Relaxed structures: Pm-3m LuMg(100) on C2/c PaCl5(110)

8 cells of LuMg(100) on 2 of PaCl5(110), with [012] along [001]; the film is strained by +4.4% and −0.3% in the plane and −1.8% along its normal. The learned potential PET-MAD placed the film on the substrate, for up to three pairs of terminations. DFT then relaxed up to 6 Å on each side of the interface, with the rest of the substrate held and the rest of the film rigid, and the same atoms of each slab alone.

The interface (60 Cl, 32 Lu, 32 Mg and 12 Pa atoms), relaxed in r2SCAN+rVV10:
136
Lattice="1.3882 8.2929 0 -13.821 0 0 0 0 44.8" pbc="T T F"
Cl -10.531 4.968 6.721
Cl -3.62 4.968 6.721
Cl -7.136 5.809 7.324
Cl -0.226 5.809 7.324
Cl -9.875 1.039 7.511
Cl -2.964 1.039 7.511
Cl -11.958 8.133 8.17
Cl -5.048 8.133 8.17
Cl -13.051 2.918 8.459
Cl -6.14 2.918 8.459
Pa -11.972 5.435 8.711
Pa -5.061 5.435 8.711
Pa -11.224 1.062 9.615
Pa -4.314 1.062 9.615
Cl -9.676 6.618 9.89
Cl -2.766 6.618 9.89
Cl -10.349 3.6 10.158
Cl -3.438 3.6 10.158
Cl -6.304 5.766 10.845
Cl 0.606 5.766 10.845
Cl -9.168 0.692 11.028
Cl -2.258 0.692 11.028
Cl -12.722 1.168 11.599
Cl -5.811 1.168 11.599
Cl -8.164 3.485 12.973
Cl -1.253 3.485 12.973
Cl -11.634 4.079 13.591
Cl -4.724 4.079 13.591
Cl -6.26 7.429 13.797
Cl 0.65 7.429 13.797
Cl -10.593 1.219 14.649
Cl -3.683 1.219 14.649
Cl -9.672 6.436 14.578
Cl -2.762 6.436 14.578
Pa -9.587 3.736 14.985
Pa -2.676 3.736 14.985
Pa -7.556 7.659 15.896
Pa -0.645 7.659 15.896
Cl -7.937 1.883 16.233
Cl -1.026 1.883 16.233
Cl -7.47 4.959 16.303
Cl -0.559 4.959 16.303
Cl -10.882 3.966 17.084
Cl -3.972 3.966 17.084
Cl -12.418 7.316 17.29
Cl -5.508 7.316 17.29
Cl -8.979 7.91 17.908
Cl -2.068 7.91 17.908
Cl -9.241 2.52 19.46
Cl -2.1 2.756 19.872
Cl -12.404 0.747 20.011
Cl -9.902 5.76 20.199
Cl -3.497 5.654 20.371
Cl -7.16 7.758 20.595
Cl -5.312 0.644 20.736
Cl -13.068 4.391 20.805
Cl -0.361 7.908 20.758
Cl -6.623 4.367 20.888
Pa -7.617 1.885 21.215
Pa -11.862 6.785 21.37
Pa -0.421 1.883 21.497
Pa -5.133 6.675 21.956
Cl -9.581 2.322 23.081
Cl -12.265 0.313 23.313
Cl -2.367 1.714 23.481
Cl -10.67 5.354 23.514
Cl -4.842 4.141 23.61
Cl -7.55 6.327 23.58
Cl -2.887 6.927 23.622
Cl -6.815 0.775 23.675
Cl 0.325 6.885 23.83
Cl 0.359 3.272 23.913
Lu -0.362 0.877 25.215
Lu -9.495 6.999 25.327
Lu -8.582 1.916 25.483
Lu -3.487 2.879 25.557
Lu -11.546 3.953 25.554
Lu -6.397 5.016 25.551
Lu -1.301 6.008 25.621
Lu -4.121 8.048 25.694
Mg -11.365 1.288 27.196
Mg -2.827 0.333 27.336
Mg -0.697 3.371 27.322
Mg -9.001 4.48 27.291
Mg -12.215 6.586 27.283
Mg -6.035 2.424 27.39
Mg -6.89 7.588 27.363
Mg -3.807 5.444 27.451
Lu -0.186 0.834 29.065
Lu -8.704 1.879 29.122
Lu -11.789 3.934 29.052
Lu -1.062 6.017 29.112
Lu -9.55 7.022 29.082
Lu -3.334 2.885 29.159
Lu -6.439 4.987 29.18
Lu -4.168 8.106 29.155
Mg -2.892 0.312 30.899
Mg -11.357 1.348 30.899
Mg -6 2.385 30.899
Mg -0.644 3.421 30.899
Mg -9.108 4.458 30.899
Mg -3.752 5.495 30.899
Mg -12.217 6.531 30.899
Mg -6.86 7.568 30.899
Lu -0.214 0.83 32.721
Lu -8.678 1.867 32.721
Lu -3.322 2.903 32.721
Lu -11.787 3.94 32.721
Lu -6.43 4.976 32.721
Lu -1.074 6.013 32.721
Lu -9.538 7.05 32.721
Lu -4.182 8.086 32.721
Mg -2.891 0.31 34.502
Mg -11.356 1.347 34.502
Mg -5.999 2.384 34.502
Mg -0.643 3.42 34.502
Mg -9.108 4.457 34.502
Mg -3.751 5.494 34.502
Mg -12.216 6.53 34.502
Mg -6.859 7.567 34.502
Lu -0.214 0.829 36.318
Lu -8.679 1.865 36.318
Lu -3.323 2.902 36.318
Lu -11.787 3.938 36.318
Lu -6.431 4.975 36.318
Lu -1.074 6.012 36.318
Lu -9.539 7.048 36.318
Lu -4.183 8.085 36.318
Mg -2.894 0.308 38.166
Mg -11.358 1.345 38.166
Mg -6.002 2.381 38.166
Mg -0.646 3.418 38.166
Mg -9.11 4.455 38.166
Mg -3.754 5.491 38.166
Mg -12.218 6.528 38.166
Mg -6.862 7.564 38.166

The slab of C2/c PaCl5(110) alone (60 Cl and 12 Pa atoms), relaxed in r2SCAN+rVV10:
72
Lattice="1.3882 8.2929 0 -13.821 0 0 0 0 30.72" pbc="T T F"
Cl -10.531 4.968 6.689
Cl -3.62 4.968 6.689
Cl -7.136 5.809 7.292
Cl -0.226 5.809 7.292
Cl -9.875 1.039 7.479
Cl -2.964 1.039 7.479
Cl -11.958 8.133 8.138
Cl -5.048 8.133 8.138
Cl -13.051 2.918 8.426
Cl -6.14 2.918 8.426
Pa -11.972 5.435 8.679
Pa -5.061 5.435 8.679
Pa -11.224 1.062 9.583
Pa -4.314 1.062 9.583
Cl -9.676 6.618 9.858
Cl -2.766 6.618 9.858
Cl -10.349 3.6 10.126
Cl -3.438 3.6 10.126
Cl -6.304 5.766 10.813
Cl 0.606 5.766 10.813
Cl -9.168 0.692 10.996
Cl -2.258 0.692 10.996
Cl -12.722 1.168 11.566
Cl -5.811 1.168 11.566
Cl -8.164 3.485 12.941
Cl -1.253 3.485 12.941
Cl -11.634 4.079 13.559
Cl -4.724 4.079 13.559
Cl -6.26 7.429 13.765
Cl 0.65 7.429 13.765
Cl -9.672 6.436 14.546
Cl -2.762 6.436 14.546
Cl -10.593 1.219 14.616
Cl -3.683 1.219 14.616
Pa -9.587 3.736 14.953
Pa -2.676 3.736 14.953
Pa -7.556 7.659 15.864
Pa -0.645 7.659 15.864
Cl -7.937 1.883 16.2
Cl -1.026 1.883 16.2
Cl -7.47 4.959 16.271
Cl -0.559 4.959 16.271
Cl -10.882 3.966 17.052
Cl -3.972 3.966 17.052
Cl -12.418 7.316 17.258
Cl -5.508 7.316 17.258
Cl -8.979 7.91 17.875
Cl -2.068 7.91 17.875
Cl -12.773 1.93 19.129
Cl -5.862 1.936 19.128
Cl -9.319 2.444 19.877
Cl -2.409 2.44 19.876
Cl -10.803 5.735 19.973
Cl -3.892 5.737 19.974
Cl -7.328 4.807 20.824
Cl -0.418 4.802 20.823
Cl -6.8 7.871 20.807
Cl 0.109 7.867 20.81
Pa -7.22 2.102 21.194
Pa -0.31 2.098 21.193
Pa -12.074 6.022 22.078
Pa -5.162 6.028 22.078
Cl -12.39 0.233 22.299
Cl -5.475 0.238 22.297
Cl -12.006 3.321 22.488
Cl -5.097 3.327 22.49
Cl -8.451 2.214 23.348
Cl -1.541 2.214 23.348
Cl -10.015 5.663 23.453
Cl -3.105 5.671 23.454
Cl -6.56 6.378 24.098
Cl 0.35 6.368 24.099

The strained slab of Pm-3m LuMg(100) alone (32 Lu and 32 Mg atoms), relaxed in r2SCAN+rVV10:
64
Lattice="1.3882 8.2929 0 -13.821 0 0 0 0 25.92" pbc="T T F"
Lu -0.214 0.837 6.68
Lu -8.678 1.874 6.68
Lu -3.322 2.911 6.68
Lu -11.787 3.947 6.68
Lu -6.43 4.984 6.68
Lu -1.074 6.02 6.68
Lu -9.538 7.057 6.68
Lu -4.182 8.094 6.68
Mg -2.892 0.319 8.404
Mg -11.357 1.355 8.404
Mg -6 2.392 8.404
Mg -0.644 3.429 8.404
Mg -9.108 4.465 8.404
Mg -3.752 5.502 8.404
Mg -12.217 6.538 8.404
Mg -6.86 7.575 8.404
Lu -0.214 0.837 10.199
Lu -8.678 1.874 10.199
Lu -3.322 2.91 10.199
Lu -11.787 3.947 10.199
Lu -6.43 4.984 10.199
Lu -1.074 6.02 10.199
Lu -9.538 7.057 10.199
Lu -4.182 8.093 10.199
Mg -2.892 0.319 12.008
Mg -11.357 1.356 12.008
Mg -6.001 2.392 12.008
Mg -0.644 3.429 12.008
Mg -9.109 4.465 12.008
Mg -3.752 5.502 12.008
Mg -12.217 6.539 12.008
Mg -6.861 7.575 12.008
Lu -0.214 0.837 13.831
Lu -8.679 1.874 13.831
Lu -3.322 2.91 13.831
Lu -11.787 3.947 13.831
Lu -6.431 4.984 13.831
Lu -1.074 6.02 13.831
Lu -9.539 7.057 13.831
Lu -4.182 8.094 13.831
Mg -2.892 0.318 15.611
Mg -11.356 1.354 15.611
Mg -6 2.391 15.611
Mg -0.643 3.428 15.611
Mg -9.108 4.464 15.611
Mg -3.752 5.501 15.611
Mg -12.216 6.537 15.611
Mg -6.86 7.574 15.611
Lu -0.215 0.836 17.427
Lu -8.679 1.872 17.427
Lu -3.323 2.909 17.427
Lu -11.787 3.946 17.427
Lu -6.431 4.982 17.427
Lu -1.075 6.019 17.427
Lu -9.539 7.056 17.427
Lu -4.183 8.092 17.427
Mg -2.894 0.316 19.276
Mg -11.359 1.352 19.276
Mg -6.002 2.389 19.276
Mg -0.646 3.425 19.276
Mg -9.111 4.462 19.276
Mg -3.754 5.498 19.276
Mg -12.219 6.535 19.276
Mg -6.862 7.572 19.276

The interface (60 Cl, 32 Lu, 32 Mg and 12 Pa atoms), relaxed in r2SCAN+rVV10:
136
Lattice="1.3882 8.2929 0 -13.821 0 0 0 0 44.8" pbc="T T F"
Cl -10.531 4.968 6.711
Cl -3.62 4.968 6.711
Cl -7.136 5.809 7.314
Cl -0.226 5.809 7.314
Cl -9.875 1.039 7.5
Cl -2.964 1.039 7.5
Cl -11.958 8.133 8.16
Cl -5.048 8.133 8.16
Cl -13.051 2.918 8.448
Cl -6.14 2.918 8.448
Pa -11.972 5.435 8.701
Pa -5.061 5.435 8.701
Pa -11.224 1.062 9.605
Pa -4.314 1.062 9.605
Cl -9.676 6.618 9.88
Cl -2.766 6.618 9.88
Cl -10.349 3.6 10.148
Cl -3.438 3.6 10.148
Cl -6.304 5.766 10.835
Cl 0.606 5.766 10.835
Cl -9.168 0.692 11.018
Cl -2.258 0.692 11.018
Cl -12.722 1.168 11.588
Cl -5.811 1.168 11.588
Cl -8.164 3.485 12.963
Cl -1.253 3.485 12.963
Cl -11.634 4.079 13.581
Cl -4.724 4.079 13.581
Cl -6.26 7.429 13.787
Cl 0.65 7.429 13.787
Cl -10.593 1.219 14.638
Cl -3.683 1.219 14.638
Cl -9.672 6.436 14.568
Cl -2.762 6.436 14.568
Pa -9.587 3.736 14.975
Pa -2.676 3.736 14.975
Pa -7.556 7.659 15.886
Pa -0.645 7.659 15.886
Cl -7.937 1.883 16.222
Cl -1.026 1.883 16.222
Cl -7.47 4.959 16.293
Cl -0.559 4.959 16.293
Cl -10.882 3.966 17.074
Cl -3.972 3.966 17.074
Cl -12.418 7.316 17.28
Cl -5.508 7.316 17.28
Cl -8.979 7.91 17.898
Cl -2.068 7.91 17.898
Cl -5.583 1.714 19.205
Cl -12.346 1.692 19.45
Cl -2.275 2.854 19.551
Cl -9.223 2.943 19.696
Cl 0.308 4.954 19.946
Cl -6.652 5.001 19.966
Cl 0.11 8.22 20.507
Cl -3.221 6.075 20.569
Cl -6.918 8.239 20.775
Cl -10.053 6.34 20.867
Pa -7.147 2.462 20.973
Pa -0.298 2.465 21.001
Pa -5.341 6.346 21.849
Pa -12.346 6.38 21.881
Cl -5.626 0.512 22.659
Cl -12.17 3.724 22.739
Cl -5.317 3.725 22.761
Cl -13.083 0.61 22.999
Cl -1.984 2.937 23.033
Cl -8.686 2.7 23.16
Cl -0.823 6.425 23.252
Cl -7.467 6.183 23.663
Cl -10.915 6.13 24.51
Cl -4.08 6.091 24.521
Mg -5.173 0.343 25.238
Mg -6.154 4.487 25.177
Mg -8.88 7.546 25.343
Mg -2.663 2.777 25.439
Mg -11.573 3.649 25.354
Mg -13.621 1.061 25.503
Mg -8.243 1.897 25.487
Mg -0.592 5.838 25.586
Lu -3.435 5.551 27.218
Lu -11.68 6.528 27.25
Lu -2.436 0.343 27.431
Lu -10.832 1.452 27.506
Lu -5.612 2.4 27.479
Lu -0.202 3.426 27.529
Lu -8.623 4.477 27.462
Lu -6.404 7.682 27.455
Mg -13.545 0.799 29.194
Mg -2.913 2.986 29.188
Mg -11.317 4.034 29.215
Mg -5.951 5.048 29.208
Mg -0.636 6.063 29.177
Mg -9.109 7.079 29.193
Mg -3.714 8.083 29.196
Mg -8.222 1.924 29.265
Lu -2.437 0.358 30.963
Lu -10.901 1.394 30.963
Lu -5.545 2.431 30.963
Lu -0.188 3.468 30.963
Lu -8.653 4.504 30.963
Lu -3.297 5.541 30.963
Lu -11.761 6.577 30.963
Lu -6.405 7.614 30.963
Mg -13.579 0.876 32.785
Mg -8.223 1.913 32.785
Mg -2.867 2.949 32.785
Mg -11.331 3.986 32.785
Mg -5.975 5.023 32.785
Mg -0.618 6.059 32.785
Mg -9.083 7.096 32.785
Mg -3.727 8.132 32.785
Lu -2.438 0.358 34.581
Lu -10.903 1.394 34.581
Lu -5.547 2.431 34.581
Lu -0.19 3.467 34.581
Lu -8.655 4.504 34.581
Lu -3.298 5.541 34.581
Lu -11.763 6.577 34.581
Lu -6.407 7.614 34.581
Mg -13.578 0.877 36.369
Mg -8.221 1.914 36.369
Mg -2.865 2.951 36.369
Mg -11.33 3.987 36.369
Mg -5.973 5.024 36.369
Mg -0.617 6.061 36.369
Mg -9.081 7.097 36.369
Mg -3.725 8.134 36.369
Lu -2.435 0.356 38.15
Lu -10.9 1.393 38.15
Lu -5.543 2.429 38.15
Lu -0.187 3.466 38.15
Lu -8.651 4.503 38.15
Lu -3.295 5.539 38.15
Lu -11.76 6.576 38.15
Lu -6.403 7.612 38.15

The strained slab of Pm-3m LuMg(100) alone (32 Lu and 32 Mg atoms), relaxed in r2SCAN+rVV10:
64
Lattice="1.3882 8.2929 0 -13.821 0 0 0 0 25.92" pbc="T T F"
Mg -13.568 0.868 6.609
Mg -8.212 1.904 6.609
Mg -2.855 2.941 6.609
Mg -11.32 3.978 6.609
Mg -5.963 5.014 6.609
Mg -0.607 6.051 6.609
Mg -9.072 7.087 6.609
Mg -3.715 8.124 6.609
Lu -2.425 0.35 8.51
Lu -10.89 1.386 8.51
Lu -5.533 2.423 8.51
Lu -0.177 3.459 8.51
Lu -8.641 4.496 8.51
Lu -3.285 5.533 8.51
Lu -11.75 6.569 8.51
Lu -6.393 7.606 8.51
Mg -13.568 0.868 10.316
Mg -8.211 1.905 10.316
Mg -2.855 2.941 10.316
Mg -11.32 3.978 10.316
Mg -5.963 5.015 10.316
Mg -0.607 6.051 10.316
Mg -9.071 7.088 10.316
Mg -3.715 8.124 10.316
Lu -2.425 0.35 12.089
Lu -10.89 1.387 12.089
Lu -5.533 2.423 12.089
Lu -0.177 3.46 12.089
Lu -8.641 4.497 12.089
Lu -3.285 5.533 12.089
Lu -11.75 6.57 12.089
Lu -6.393 7.606 12.089
Mg -13.568 0.869 13.911
Mg -8.211 1.905 13.911
Mg -2.855 2.942 13.911
Mg -11.32 3.978 13.911
Mg -5.963 5.015 13.911
Mg -0.607 6.052 13.911
Mg -9.072 7.088 13.911
Mg -3.715 8.125 13.911
Lu -2.427 0.35 15.707
Lu -10.892 1.387 15.707
Lu -5.535 2.423 15.707
Lu -0.179 3.46 15.707
Lu -8.643 4.497 15.707
Lu -3.287 5.533 15.707
Lu -11.751 6.57 15.707
Lu -6.395 7.606 15.707
Mg -13.566 0.87 17.495
Mg -8.21 1.906 17.495
Mg -2.853 2.943 17.495
Mg -11.318 3.98 17.495
Mg -5.962 5.016 17.495
Mg -0.605 6.053 17.495
Mg -9.07 7.089 17.495
Mg -3.713 8.126 17.495
Lu -2.424 0.349 19.276
Lu -10.888 1.385 19.276
Lu -5.532 2.422 19.276
Lu -0.175 3.458 19.276
Lu -8.64 4.495 19.276
Lu -3.284 5.532 19.276
Lu -11.748 6.568 19.276
Lu -6.392 7.605 19.276
